Relaxed surfaces of MgTi3C2N2 (R-3m)

Miller indices refer to the conventional cell with roughly a = 3.0 Å, c = 30.0 Å. A slab's termination, or an adsorbate's site, needn't be the most stable one. Unless it was free, the lattice is the bulk crystal's, which may come from another functional.

A (01-18) slab (10 C, 5 Mg, 10 N and 15 Ti atoms), relaxed in r2SCAN:
40
Lattice="3.033 0 0 0 12.2191 0 0 0 23.4124" pbc="T T F"
C 0 0.097 7.392
N 0 3.05 7.375
Mg 1.517 4.663 7.405
C 0 9.273 7.379
Ti 1.517 1.717 7.534
N 0 6.305 7.467
Ti 1.517 7.739 7.496
Ti 1.517 10.833 7.46
N 1.517 1.603 9.494
Ti 0 6.192 9.53
C 1.517 7.765 9.533
C 1.517 10.841 9.533
Ti 0 0.136 9.593
Mg 0 3.2 9.572
N 1.517 4.785 9.624
Ti 0 9.297 9.567
N 0 0.081 11.639
Mg 1.517 1.679 11.706
Ti 1.517 4.722 11.693
C 0 6.261 11.714
Ti 1.517 7.789 11.706
C 0 9.316 11.698
Ti 1.517 10.855 11.719
N 0 3.277 11.773
Mg 0 0.158 13.84
Ti 0 3.222 13.819
Ti 0 6.28 13.846
N 1.517 10.793 13.788
N 1.517 1.755 13.918
C 1.517 4.737 13.879
C 1.517 7.812 13.879
Ti 0 9.385 13.882
Ti 1.517 1.641 15.878
Ti 1.517 7.838 15.916
N 0 9.273 15.946
N 0 0.308 16.038
C 0 3.261 16.021
Ti 1.517 4.744 15.952
C 0 6.304 16.034
Mg 1.517 10.914 16.007

A (0 1 -1 11) slab (24 C, 12 Mg, 24 N and 36 Ti atoms), relaxed in r2SCAN:
96
Lattice="6.066 0 0 1.5165 13.8925 0 0 0 26.058" pbc="T T F"
Mg 6.07 0.432 7.395
N 1.482 1.768 7.652
N 4.587 1.763 7.666
Ti 3.033 3.013 7.9
Ti 6.067 3.128 7.94
C 4.546 4.623 8.047
C 1.521 4.62 8.069
Ti 3.033 6.08 8.37
Ti 6.067 6.096 8.379
C 1.517 7.566 8.527
C 4.549 7.563 8.546
Ti 3.031 9.101 8.924
Ti 6.068 9.107 8.925
N 1.517 10.444 8.971
N 4.55 10.456 8.972
Mg 3.043 11.993 9.283
Mg 6.057 11.995 9.284
N 1.518 13.582 9.335
Ti 1.553 1.143 9.636
Ti 4.513 1.142 9.628
N 4.552 13.612 9.571
C 3.033 2.698 9.914
C 6.067 2.723 9.943
Ti 1.52 4.228 10.218
Ti 4.548 4.226 10.223
C 3.033 5.748 10.423
C 6.067 5.755 10.426
Ti 1.517 7.234 10.73
Ti 4.551 7.238 10.719
N 3.033 8.697 10.845
N 6.066 8.699 10.846
Mg 1.517 10.262 11.171
Mg 4.551 10.265 11.168
N 3.025 11.826 11.457
N 6.078 11.826 11.452
Ti 1.516 13.238 11.625
Ti 4.545 13.268 11.579
C 1.512 0.877 11.808
C 4.555 0.877 11.824
Ti 6.066 2.364 12.048
Ti 3.034 2.376 12.077
C 1.519 3.899 12.329
C 4.547 3.906 12.299
Ti 3.041 5.413 12.581
Ti 6.062 5.412 12.579
N 1.516 6.866 12.719
N 4.548 6.859 12.728
Mg 3.034 8.43 13.029
Mg 6.065 8.43 13.029
N 1.517 9.993 13.339
N 4.551 10 13.33
Ti 3.037 11.447 13.479
Ti 6.058 11.446 13.477
C 1.514 12.96 13.729
C 4.552 12.953 13.759
Ti 1.517 0.602 14.01
Ti 4.548 0.591 13.981
C 3.027 2.089 14.234
C 6.071 2.089 14.25
Ti 1.517 3.621 14.433
Ti 4.554 3.592 14.479
N 3.021 5.034 14.606
N 6.074 5.033 14.601
Mg 1.516 6.598 14.887
Mg 4.548 6.594 14.89
N 3.033 8.161 15.212
N 6.066 8.162 15.213
Ti 1.516 9.625 15.328
Ti 4.548 9.621 15.339
C 3.032 11.104 15.632
C 6.066 11.111 15.635
Ti 1.513 12.631 15.84
Ti 4.551 12.633 15.835
C 1.515 0.243 16.115
C 4.549 0.269 16.144
Ti 3.069 1.824 16.43
Ti 6.03 1.824 16.422
N 4.547 3.247 16.487
N 1.515 3.277 16.723
Mg 3.042 4.864 16.774
Mg 6.056 4.866 16.775
N 1.516 6.415 17.088
N 4.549 6.404 17.086
Ti 3.031 7.752 17.133
Ti 6.068 7.758 17.134
C 1.516 9.293 17.531
C 4.55 9.296 17.512
Ti 3.032 10.763 17.679
Ti 6.066 10.779 17.688
C 1.512 12.239 17.989
C 4.553 12.236 18.011
Ti 3.032 13.731 18.118
Ti 6.066 13.846 18.158
N 2.995 1.204 18.393
N 6.101 1.198 18.406
Mg 1.512 2.535 18.663
